Relaxed structures from a DFT study of an O vacancy near the interface of nitrided SiO2 on the polar faces of 4H-SiC

They can include metastable forms and reference structures, such as a clean host or a free molecule. Learned potentials proposed many of the starting structures, and made any amorphous part.

A periodic cell (C83H3N13O61Si122), relaxed in r2SCAN:
282
Lattice="11.0972 0 0 -0.4268 11.089 0 -0.4669 -0.38 26.8402" pbc="T T T"
C 8.035 0.678 0.48
C 2.049 2.062 0.717
C 3.308 7.287 0.687
C 0.232 7.949 0.682
C 10.151 2.942 0.783
C 6.363 6.513 0.75
N 5.028 1.374 0.901
N 7.121 3.609 0.949
C 1.237 5.059 0.857
N 8.402 8.778 0.874
N 5.43 9.562 0.854
N 2.473 10.247 0.935
N 10.571 10.966 0.881
N 4.216 4.283 0.965
N 9.274 5.823 0.997
Si 7.133 10.005 1.231
Si 9.749 1.13 1.282
Si 6.716 1.893 1.297
Si 5.05 7.851 1.273
Si 2.017 8.55 1.327
Si 10.071 9.286 1.291
Si 4.164 10.755 1.349
Si 1.601 0.322 1.353
Si 3.783 2.587 1.355
Si 0.784 3.334 1.422
Si 8.799 4.135 1.42
Si 5.866 4.773 1.427
Si 2.967 5.513 1.419
Si 8.072 7.073 1.397
Si -0.136 6.249 1.46
C 1.597 0.377 3.243
C 9.704 1.132 3.195
C 6.736 1.851 3.21
C 5.013 7.771 3.191
C 2.012 8.496 3.224
C 10.146 9.239 3.204
C 7.151 10.027 3.17
C 4.163 10.732 3.238
C 3.735 2.589 3.251
C 0.764 3.334 3.287
C 8.851 4.087 3.288
C 5.877 4.825 3.292
C 2.902 5.562 3.287
C -0.1 6.287 3.311
C 8 7.056 3.271
Si 6.719 8.297 3.85
Si 8.856 10.488 3.834
Si 6.299 0.14 3.861
Si 3.308 0.867 3.883
Si 0.318 1.603 3.874
Si 8.426 2.35 3.872
Si 5.451 3.083 3.882
Si 2.474 3.827 3.906
Si 10.565 4.561 3.916
Si 7.576 5.327 3.913
Si 4.603 6.061 3.897
Si 1.611 6.785 3.902
Si 9.709 7.538 3.899
Si 3.73 9.005 3.856
Si 0.741 9.738 3.868
C 8.851 10.481 5.745
C 6.292 0.138 5.768
C 3.306 0.873 5.779
C 0.315 1.607 5.769
C 8.427 2.351 5.771
C 5.45 3.091 5.776
C 2.464 3.834 5.79
C 10.564 4.569 5.796
C 7.573 5.325 5.795
C 4.596 6.062 5.786
C 1.603 6.79 5.793
C 9.704 7.537 5.787
C 6.711 8.283 5.762
C 3.727 9.004 5.766
C 0.742 9.736 5.767
Si 1.596 0.371 6.391
Si 9.704 1.111 6.385
Si 6.723 1.859 6.406
Si 3.744 2.6 6.402
Si 0.75 3.335 6.401
Si 8.848 4.083 6.399
Si 5.867 4.823 6.413
Si 2.891 5.563 6.409
Si -0.113 6.305 6.405
Si 7.993 7.05 6.411
Si 5.01 7.784 6.41
Si 2.023 8.514 6.415
Si 10.132 9.259 6.404
Si 7.143 10 6.396
Si 4.157 10.73 6.403
C 1.595 0.368 8.274
C 9.7 1.107 8.267
C 6.718 1.864 8.299
C 3.745 2.606 8.284
C 0.747 3.34 8.284
C 8.838 4.091 8.274
C 5.859 4.823 8.305
C 2.889 5.565 8.291
C -0.122 6.311 8.284
C 7.992 7.047 8.307
C 5.004 7.78 8.305
C 2.017 8.514 8.316
C 10.13 9.263 8.3
C 7.138 9.997 8.294
C 4.152 10.729 8.303
Si -0.107 -0.102 8.929
Si 7.997 0.632 8.929
Si 5.008 1.369 8.934
Si 2.045 2.083 8.883
Si 10.104 2.841 8.864
Si 7.141 3.595 8.932
Si 4.155 4.33 8.944
Si 1.174 5.098 8.888
Si 9.278 5.808 8.93
Si 6.282 6.549 8.941
Si 0.302 8.025 8.948
Si 8.422 8.775 8.936
Si 5.431 9.498 8.942
Si 2.441 10.239 8.949
Si 3.298 7.283 8.954
C 2.05 2.074 10.747
C 10.093 2.841 10.715
C -0.104 -0.092 10.837
C 7.994 0.638 10.83
C 4.999 1.371 10.832
C 7.144 3.602 10.83
C 1.171 5.112 10.752
C 9.278 5.806 10.836
C 6.281 6.549 10.841
C 8.42 8.784 10.833
C 5.42 9.489 10.846
C 4.153 4.334 10.857
C 3.285 7.276 10.864
C 0.286 8.024 10.861
C 2.43 10.235 10.864
Si 0.738 3.34 11.155
Si 9.715 1.149 11.438
Si 6.705 1.877 11.444
Si 8.871 4.069 11.44
Si 7.996 7.053 11.441
Si 1.595 0.4 11.5
Si 3.71 2.605 11.463
Si 5.87 4.826 11.483
Si 2.85 5.547 11.494
Si -0.115 6.283 11.494
Si 4.991 7.757 11.498
Si 1.99 8.502 11.492
Si 10.123 9.286 11.477
Si 7.125 10.005 11.458
Si 4.146 10.731 11.464
C 0.736 3.337 12.881
C 9.727 1.177 13.34
C 6.686 1.89 13.317
C 8 7.065 13.308
C 7.111 10.016 13.348
C 3.691 2.617 13.375
C 8.904 4.057 13.363
C 5.905 4.837 13.402
C 2.825 5.513 13.437
C 4.968 7.73 13.425
C 1.968 8.496 13.381
C 10.111 9.32 13.389
C 4.139 10.718 13.357
C 1.592 0.424 13.492
C -0.124 6.263 13.457
Si 0.36 1.846 13.904
Si 8.408 2.365 13.933
Si 2.215 3.743 13.897
Si -0.372 4.391 13.909
Si 7.664 5.337 13.932
Si 3.683 8.992 13.943
Si 6.255 0.167 13.956
Si 3.333 0.893 14.007
Si 5.423 3.132 14.001
Si 9.676 7.594 13.971
Si 6.7 8.27 13.979
Si 8.805 10.561 13.953
Si 4.552 5.968 14.065
Si 1.572 6.748 14.1
Si 0.712 9.755 14.078
C 0.737 3.307 15.203
O 7.95 5.461 15.548
H 6.712 8.264 15.461
O 3.627 0.968 15.633
O 8.388 2.197 15.574
O 3.478 8.961 15.569
O 8.555 10.745 15.592
N 6.296 0.417 15.705
O 4.54 5.679 15.707
N 9.496 7.796 15.686
N 5.365 3.104 15.767
N 0.717 9.455 15.83
N 1.638 6.828 15.885
Si 7.921 0.761 16.204
Si 5.04 1.464 16.307
H 0.72 3.281 16.292
Si 2.12 8.481 16.319
Si 8.98 6.335 16.442
Si 4.985 4.492 16.748
O 10.356 5.464 16.71
Si -0.637 8.802 16.724
Si 0.608 6.278 17.188
O 6.09 5.172 17.737
O 0.023 7.703 17.737
O 7.926 0.873 17.785
O 3.871 3.919 17.83
O 8.203 6.774 17.761
O 4.849 1.508 17.922
O 2.553 8.546 17.854
O 9.758 9.699 17.88
Si 6.849 6.359 18.529
O 1.161 5.677 18.613
O 5.93 7.689 18.679
Si 3.951 2.587 18.773
O 0.233 0.646 18.922
O 2.476 1.994 19.076
Si 7.584 0.387 19.279
O 5.962 10.37 19.294
Si 9.958 10.459 19.294
Si 2.444 8.894 19.416
O 2.041 10.454 19.545
Si 1.657 0.762 19.697
Si 5.518 8.856 19.729
O 8.492 10.782 19.83
O 7.412 5.837 19.945
Si 0.672 6.388 20.03
O 3.935 8.769 20.024
O 7.4 1.74 20.139
O 10.131 6.226 20.113
O 1.402 7.856 20.111
O 4.634 2.843 20.207
Si 8.789 5.539 20.746
O -0.469 9.825 20.67
O 8.905 3.911 20.848
O 6.285 8.495 21.102
O 1.275 0.902 21.286
Si 7.918 2.715 21.339
O 1.192 5.654 21.385
Si 5.12 2.613 21.727
O 6.543 3.365 21.923
Si 0.094 10.689 21.951
O 5.394 1.052 22.098
O 8.571 6.16 22.214
O 7.531 10.468 22.335
O 8.691 1.86 22.477
Si 6.562 9.199 22.512
O 3.979 3.115 22.742
O 1.205 9.912 22.846
O 10.432 -0.009 22.979
Si 1.303 5.787 22.988
Si 8.878 0.4 23.19
O 5.201 9.756 23.18
O 2.362 6.925 23.432
Si 5.253 0.209 23.474
O 1.837 4.379 23.549
Si 7.726 6.608 23.494
O 7.276 8.148 23.468
O 6.414 5.675 23.669
O -0.089 6.144 23.72
O 3.703 0.239 23.86
Si 3.19 3.661 24.03
Si 2.033 10.358 24.172
O 6.19 0.807 24.68
O 4.607 7.306 24.682
O 4.21 4.672 24.775
Si 5.309 5.849 24.825
O 8.65 6.556 24.8
Si 3.01 7.523 24.779
O 2.599 9.06 24.925
O 2.666 2.535 25.066
Si 10.141 6.067 25.083
O 1.523 0.126 25.163
O -0.023 2.166 25.202
Si 7.715 0.812 25.318
O 8.33 2.355 25.298
O 10.003 4.483 25.447
Si 1.449 1.657 25.688
Si 9.768 2.925 25.81
O 2.544 6.702 26.11
O -0.269 7.156 26.109
O 6.149 5.859 26.2
H 0.814 4.687 26.607

A periodic cell (C83H3N13O61Si122, charge +1, net moment 1 μB), relaxed in r2SCAN:
282
Lattice="11.0972 0 0 -0.4268 11.089 0 -0.4669 -0.38 26.8402" pbc="T T T"
C 8.035 0.673 0.476
C 2.049 2.058 0.713
C 6.362 6.507 0.743
C 3.307 7.28 0.678
C 0.233 7.942 0.674
C 10.151 2.937 0.778
N 5.029 1.369 0.898
N 7.121 3.603 0.947
C 1.237 5.052 0.853
N 8.403 8.773 0.872
N 5.43 9.558 0.851
N 2.474 10.243 0.933
N 10.571 10.962 0.877
N 4.216 4.277 0.963
N 9.273 5.818 0.997
Si 7.134 10.002 1.22
Si 1.601 0.319 1.343
Si 9.748 1.126 1.272
Si 6.718 1.886 1.286
Si 3.783 2.58 1.346
Si 5.05 7.848 1.262
Si 2.017 8.548 1.319
Si 10.071 9.282 1.282
Si 4.165 10.751 1.339
Si 0.784 3.327 1.413
Si 8.799 4.128 1.411
Si 5.866 4.767 1.418
Si 2.967 5.506 1.411
Si 8.073 7.068 1.388
Si -0.136 6.243 1.451
C 1.598 0.371 3.238
C 9.704 1.126 3.19
C 6.736 1.845 3.205
C 3.735 2.583 3.246
C 5.013 7.766 3.184
C 2.013 8.49 3.218
C 10.146 9.233 3.199
C 7.151 10.021 3.165
C 4.164 10.727 3.234
C 0.765 3.329 3.283
C 8.851 4.082 3.284
C 5.877 4.82 3.288
C 2.902 5.557 3.284
C -0.1 6.282 3.307
C 7.999 7.05 3.268
Si 6.718 8.294 3.843
Si 3.73 9.002 3.849
Si 8.855 10.484 3.826
Si 6.299 0.136 3.854
Si 3.307 0.863 3.876
Si 0.317 1.599 3.867
Si 8.425 2.345 3.865
Si 5.451 3.078 3.875
Si 2.473 3.822 3.898
Si 10.565 4.555 3.908
Si 7.576 5.322 3.906
Si 4.603 6.055 3.89
Si 1.61 6.78 3.895
Si 9.708 7.533 3.892
Si 0.74 9.735 3.861
C 8.852 10.475 5.74
C 6.293 0.133 5.764
C 3.307 0.867 5.775
C 0.315 1.601 5.765
C 8.428 2.345 5.766
C 5.451 3.085 5.772
C 2.465 3.828 5.786
C 10.564 4.564 5.792
C 7.574 5.319 5.792
C 4.597 6.057 5.782
C 1.604 6.785 5.789
C 9.704 7.532 5.783
C 6.711 8.277 5.758
C 3.727 8.998 5.762
C 0.743 9.73 5.763
Si 1.598 0.365 6.386
Si 9.706 1.103 6.38
Si 6.725 1.852 6.401
Si 3.746 2.593 6.398
Si 0.753 3.328 6.396
Si 8.85 4.076 6.394
Si 5.87 4.815 6.408
Si 2.894 5.556 6.405
Si -0.111 6.297 6.401
Si 7.995 7.043 6.407
Si 5.012 7.777 6.406
Si 2.025 8.506 6.412
Si 10.133 9.252 6.399
Si 7.145 9.992 6.391
Si 4.16 10.723 6.399
C 1.595 0.363 8.271
C 9.7 1.103 8.264
C 6.717 1.861 8.296
C 3.744 2.602 8.281
C 0.747 3.335 8.281
C 8.838 4.087 8.272
C 5.859 4.819 8.302
C 2.889 5.561 8.288
C -0.123 6.307 8.281
C 7.991 7.043 8.304
C 5.003 7.775 8.302
C 2.016 8.51 8.314
C 10.129 9.258 8.297
C 7.137 9.993 8.291
C 4.151 10.725 8.301
Si -0.106 -0.109 8.93
Si 7.998 0.625 8.929
Si 5.01 1.362 8.934
Si 2.047 2.076 8.884
Si 10.106 2.834 8.862
Si 7.143 3.589 8.932
Si 4.157 4.324 8.945
Si 1.176 5.093 8.888
Si 9.28 5.802 8.931
Si 6.284 6.542 8.942
Si 0.303 8.019 8.949
Si 8.423 8.769 8.936
Si 5.432 9.491 8.942
Si 3.3 7.276 8.954
Si 2.442 10.232 8.95
C 2.05 2.07 10.746
C 10.09 2.837 10.713
C -0.105 -0.095 10.835
C 7.992 0.635 10.828
C 4.997 1.368 10.831
C 7.143 3.599 10.828
C 1.17 5.111 10.751
C 9.277 5.803 10.834
C 6.279 6.546 10.84
C 8.418 8.781 10.831
C 5.419 9.485 10.844
C 4.151 4.331 10.855
C 3.284 7.273 10.863
C 0.284 8.02 10.859
C 2.428 10.232 10.862
Si 0.734 3.34 11.157
Si 9.711 1.148 11.442
Si 6.701 1.877 11.449
Si 8.868 4.069 11.445
Si 7.992 7.052 11.445
Si 1.59 0.399 11.507
Si 3.707 2.605 11.469
Si 5.867 4.825 11.488
Si 2.846 5.546 11.499
Si -0.118 6.282 11.501
Si 4.987 7.755 11.503
Si 1.985 8.501 11.497
Si 10.119 9.285 11.483
Si 7.121 10.004 11.462
Si 4.142 10.73 11.469
C 0.736 3.333 12.881
C 9.726 1.174 13.339
C 6.684 1.887 13.317
C 7.999 7.062 13.308
C 7.109 10.013 13.348
C 3.69 2.615 13.375
C 8.904 4.053 13.363
C 5.905 4.834 13.402
C 2.824 5.509 13.437
C 4.967 7.727 13.426
C 1.966 8.493 13.38
C 10.11 9.317 13.389
C 4.138 10.715 13.357
C 1.591 0.42 13.491
C -0.125 6.259 13.457
Si 0.357 1.844 13.909
Si 8.405 2.363 13.938
Si 2.212 3.742 13.903
Si -0.373 4.389 13.917
Si 7.663 5.336 13.937
Si 3.679 8.99 13.948
Si 6.252 0.165 13.963
Si 3.33 0.891 14.013
Si 5.421 3.131 14.01
Si 9.674 7.593 13.978
Si 6.698 8.268 13.985
Si 8.802 10.558 13.958
Si 4.55 5.966 14.072
Si 1.569 6.747 14.108
Si 0.71 9.752 14.085
C 0.735 3.303 15.205
O 7.952 5.459 15.548
H 6.71 8.262 15.465
O 3.626 0.967 15.634
O 8.387 2.194 15.575
O 3.475 8.961 15.569
O 8.552 10.743 15.592
N 6.294 0.416 15.706
O 4.537 5.675 15.707
N 9.492 7.796 15.687
N 5.364 3.102 15.769
N 0.715 9.451 15.83
N 1.639 6.827 15.886
Si 7.919 0.759 16.213
Si 5.038 1.463 16.315
H 0.719 3.277 16.294
Si 2.119 8.48 16.328
Si 8.98 6.333 16.448
O 10.359 5.462 16.701
Si 10.457 8.802 16.73
Si 4.984 4.491 16.757
Si 0.608 6.274 17.193
O 6.091 5.174 17.736
O 0.022 7.7 17.734
O 7.921 0.87 17.79
O 3.87 3.916 17.831
O 8.203 6.772 17.762
O 4.847 1.508 17.925
O 2.553 8.543 17.858
O 9.754 9.699 17.879
Si 6.849 6.359 18.535
O 1.162 5.673 18.613
O 5.931 7.69 18.68
Si 3.949 2.587 18.781
O 0.235 0.642 18.92
O 2.475 1.992 19.079
Si 7.583 0.386 19.288
O 5.961 10.369 19.3
Si 9.958 10.459 19.297
Si 2.445 8.892 19.424
O 2.042 10.451 19.546
Si 1.657 0.759 19.701
Si 5.519 8.854 19.735
O 8.494 10.785 19.832
O 7.414 5.836 19.948
Si 0.674 6.383 20.034
O 3.936 8.764 20.028
O 7.4 1.743 20.141
O 10.134 6.223 20.111
O 1.402 7.851 20.111
O 4.636 2.846 20.209
Si 8.792 5.539 20.749
O -0.469 9.818 20.669
O 8.907 3.913 20.852
O 6.286 8.489 21.106
O 1.273 0.897 21.289
Si 7.921 2.716 21.341
O 1.197 5.645 21.384
Si 5.123 2.612 21.729
O 6.546 3.363 21.929
Si 0.093 10.682 21.951
O 5.392 1.05 22.097
O 8.576 6.167 22.215
O 7.525 10.471 22.332
O 8.698 1.859 22.475
Si 6.561 9.198 22.514
O 3.981 3.113 22.744
O 1.205 9.904 22.846
O 10.431 -0.019 22.98
Si 1.308 5.782 22.986
Si 8.88 0.397 23.181
O 5.199 9.752 23.181
O 2.37 6.918 23.429
Si 5.249 0.205 23.471
Si 7.729 6.613 23.492
O 7.278 8.154 23.475
O 1.838 4.375 23.555
O 6.416 5.679 23.665
O -0.083 6.143 23.717
O 3.7 0.235 23.862
Si 3.193 3.659 24.031
Si 2.032 10.351 24.17
O 6.186 0.805 24.68
O 4.609 7.304 24.7
O 4.212 4.67 24.779
Si 5.312 5.846 24.822
O 8.652 6.556 24.801
Si 3.012 7.52 24.775
O 2.595 9.054 24.93
O 2.671 2.532 25.07
Si 10.142 6.064 25.074
O 1.522 0.12 25.165
O -0.021 2.163 25.198
Si 7.714 0.809 25.303
O 8.328 2.352 25.296
O 10.004 4.482 25.448
Si 1.451 1.652 25.68
Si 9.769 2.922 25.8
O 2.539 6.696 26.108
O -0.266 7.152 26.106
O 6.155 5.85 26.198
H 0.814 4.68 26.603

A periodic cell (C83H3N13O61Si122, charge +2), relaxed in HSE06:
282
Lattice="11.0972 0 0 -0.4268 11.089 0 -0.4669 -0.38 26.8402" pbc="T T T"
C 7.957 0.654 0.651
C 2.032 2.032 0.739
C 3.276 7.263 0.707
C 0.187 7.903 0.7
C 10.108 2.886 0.79
C 6.327 6.486 0.763
C 1.193 5.026 0.869
N 8.355 8.757 0.917
N 5.391 9.528 0.901
N 10.529 10.938 0.914
N 5.001 1.346 0.959
N 7.089 3.545 0.954
N 4.181 4.251 0.99
N 9.238 5.788 1.023
N 2.441 10.215 0.961
Si 5.01 7.814 1.323
Si 10.034 9.249 1.329
Si 7.072 9.934 1.331
Si 1.575 0.291 1.388
Si 9.745 1.097 1.365
Si 3.75 2.565 1.407
Si 0.758 3.301 1.441
Si 5.826 4.747 1.446
Si 2.929 5.487 1.441
Si 8.034 7.039 1.433
Si 1.979 8.514 1.358
Si 4.123 10.717 1.407
Si 6.632 1.881 1.459
Si 8.776 4.105 1.453
Si -0.172 6.218 1.498
C 9.675 1.103 3.241
C 4.985 7.743 3.223
C 1.983 8.468 3.246
C 10.118 9.21 3.228
C 7.118 9.997 3.224
C 1.57 0.351 3.267
C 6.7 1.829 3.3
C 3.707 2.564 3.286
C 0.734 3.304 3.3
C 8.823 4.053 3.309
C 5.854 4.795 3.307
C 2.872 5.536 3.303
C -0.128 6.257 3.338
C 7.972 7.026 3.297
C 4.133 10.704 3.278
Si 6.263 0.105 3.922
Si 3.278 0.842 3.92
Si 0.298 1.577 3.911
Si 8.405 2.327 3.925
Si 5.412 3.071 3.937
Si 2.443 3.805 3.932
Si 10.541 4.533 3.942
Si 7.551 5.3 3.941
Si 4.575 6.032 3.922
Si 1.584 6.759 3.929
Si 9.683 7.509 3.929
Si 6.69 8.261 3.894
Si 3.699 8.975 3.892
Si 0.716 9.71 3.896
Si 8.834 10.453 3.877
C 6.271 0.114 5.806
C 3.287 0.851 5.804
C 0.298 1.585 5.792
C 8.41 2.328 5.803
C 5.428 3.074 5.81
C 2.442 3.812 5.807
C 10.545 4.545 5.813
C 7.554 5.3 5.813
C 4.578 6.038 5.802
C 1.585 6.768 5.811
C 9.685 7.515 5.806
C 6.691 8.258 5.788
C 3.707 8.981 5.789
C 0.724 9.714 5.786
C 8.833 10.457 5.771
Si 1.58 0.348 6.415
Si 9.689 1.087 6.412
Si 6.704 1.839 6.437
Si 3.722 2.58 6.429
Si 0.733 3.314 6.423
Si 8.831 4.064 6.423
Si 5.85 4.804 6.44
Si 2.874 5.542 6.428
Si -0.13 6.282 6.422
Si 7.977 7.027 6.433
Si 4.99 7.761 6.433
Si 2.005 8.491 6.438
Si 10.117 9.236 6.427
Si 7.127 9.975 6.426
Si 4.136 10.706 6.434
C 1.587 0.349 8.289
C 9.692 1.088 8.283
C 6.707 1.848 8.318
C 3.734 2.589 8.301
C 0.739 3.321 8.299
C 8.828 4.074 8.288
C 5.849 4.808 8.321
C 2.88 5.548 8.302
C -0.132 6.293 8.293
C 7.983 7.029 8.319
C 4.993 7.762 8.319
C 2.008 8.497 8.33
C 10.122 9.245 8.314
C 7.128 9.979 8.312
C 4.14 10.712 8.323
Si -0.112 -0.12 8.942
Si 7.989 0.615 8.941
Si 2.038 2.064 8.897
Si 10.096 2.825 8.872
Si 7.133 3.579 8.945
Si 1.166 5.083 8.896
Si 9.27 5.791 8.939
Si 8.415 8.758 8.946
Si 4.999 1.353 8.951
Si 4.145 4.314 8.958
Si 6.274 6.534 8.953
Si 3.289 7.265 8.967
Si 0.296 8.006 8.957
Si 5.421 9.481 8.955
Si 2.432 10.221 8.967
C 10.092 2.83 10.717
C -0.098 -0.104 10.842
C 7.995 0.626 10.834
C 4.999 1.359 10.844
C 2.053 2.059 10.756
C 7.144 3.59 10.836
C 1.171 5.101 10.755
C 9.276 5.794 10.837
C 6.28 6.54 10.845
C 8.423 8.772 10.835
C 4.151 4.323 10.864
C 3.284 7.264 10.872
C 0.288 8.007 10.86
C 5.419 9.477 10.852
C 2.431 10.221 10.878
Si 0.739 3.328 11.147
Si 9.719 1.139 11.429
Si 6.708 1.866 11.444
Si 8.872 4.058 11.438
Si 7.997 7.042 11.436
Si 1.599 0.39 11.511
Si 3.711 2.596 11.47
Si 5.871 4.818 11.479
Si 2.848 5.535 11.496
Si -0.117 6.269 11.489
Si 4.991 7.747 11.497
Si 1.988 8.489 11.495
Si 10.131 9.271 11.466
Si 7.126 9.993 11.45
Si 4.15 10.72 11.471
C 0.745 3.328 12.871
C 9.743 1.169 13.322
C 6.698 1.883 13.319
C 8.009 7.06 13.302
C 7.126 10.007 13.337
C 3.701 2.617 13.383
C 8.912 4.051 13.358
C 5.915 4.837 13.391
C 2.829 5.504 13.437
C -0.126 6.25 13.443
C 4.975 7.725 13.42
C 1.97 8.486 13.386
C 10.135 9.306 13.371
C 4.156 10.712 13.366
C 1.609 0.421 13.507
Si 6.281 0.158 13.947
Si 0.37 1.842 13.894
Si 8.427 2.357 13.913
Si 2.218 3.738 13.89
Si -0.365 4.382 13.894
Si 7.673 5.334 13.919
Si 9.688 7.587 13.948
Si 3.689 8.984 13.934
Si 8.834 10.542 13.899
Si 3.358 0.894 14.015
Si 5.438 3.137 13.984
Si 4.56 5.967 14.047
Si 6.709 8.263 13.966
Si 1.563 6.732 14.081
Si 0.726 9.754 14.075
C 0.736 3.306 15.186
H 6.724 8.265 15.447
O 7.956 5.465 15.539
O 8.632 10.7 15.544
O 3.705 0.982 15.638
O 8.447 2.175 15.56
O 3.472 8.96 15.557
N 6.371 0.412 15.713
O 4.569 5.692 15.692
N 9.511 7.803 15.668
N 5.426 3.126 15.754
N 0.725 9.462 15.845
N 1.596 6.81 15.862
Si 8.016 0.721 16.135
Si 5.123 1.486 16.276
H 0.717 3.283 16.274
Si 2.121 8.436 16.28
Si 8.977 6.351 16.419
Si 5.047 4.523 16.721
O 10.336 5.487 16.747
Si 10.448 8.819 16.702
Si 0.586 6.31 17.192
O 8.214 0.723 17.73
O 6.12 5.236 17.736
O 8.2 6.846 17.722
O 0.022 7.755 17.743
O 3.967 3.95 17.831
O 2.64 8.316 17.797
O 4.993 1.538 17.904
O 9.683 9.72 17.894
Si 6.837 6.471 18.474
O 1.125 5.72 18.633
O 5.904 7.799 18.59
Si 4.015 2.587 18.695
O 2.522 1.978 18.776
O 0.229 0.748 18.851
O 1.983 10.395 19.124
Si 7.585 0.518 19.153
Si 10.031 10.534 19.21
Si 2.486 8.864 19.28
O 6.097 10.429 19.271
Si 1.762 0.748 19.422
Si 5.535 8.933 19.669
O 7.281 1.94 19.805
O 7.375 6.111 19.953
Si 0.675 6.464 20.033
O 3.957 8.957 19.958
O 9.028 0.03 20.05
O 10.123 6.435 20.118
O 1.49 7.89 20.115
O 4.507 2.716 20.224
O 8.836 4.092 20.519
O -0.372 9.83 20.51
Si 8.772 5.722 20.663
Si 7.823 2.94 20.981
O 6.309 8.591 21.041
O 1.625 0.806 21.05
O 1.115 5.706 21.402
Si 5.111 2.633 21.705
O 6.496 3.491 21.708
Si 0.322 10.712 21.731
Si 9.077 0.417 21.793
O 8.661 1.938 21.946
O 5.559 1.129 22.172
O 8.575 6.089 22.216
O 10.523 0.245 22.427
O 7.6 10.494 22.387
Si 6.612 9.208 22.478
O 4.038 3.098 22.786
O 1.208 9.948 22.822
Si 1.26 5.754 23.006
O 5.282 9.783 23.166
O 7.332 8.135 23.381
Si 5.29 0.209 23.467
O 1.868 4.342 23.476
Si 7.73 6.579 23.48
O 2.274 6.918 23.475
O 6.399 5.685 23.677
O 3.735 0.232 23.791
O -0.119 5.993 23.796
Si 3.202 3.662 24.037
Si 2.056 10.369 24.153
O 4.571 7.308 24.633
O 6.197 0.697 24.775
O 4.198 4.685 24.784
Si 5.288 5.869 24.829
O 8.626 6.543 24.799
Si 2.979 7.517 24.787
O 2.606 9.069 24.89
O 1.559 0.141 25.137
O 2.694 2.536 25.079
Si 10.075 5.968 25.133
O 8.463 1.953 25.202
O 0.031 2.175 25.209
O 9.806 4.37 25.443
Si 1.488 1.653 25.713
Si 7.369 0.961 25.8
Si 9.78 2.805 25.818
O 2.545 6.728 26.136
O 6.098 5.887 26.215
O -0.326 7.052 26.158
H 0.767 4.661 26.618
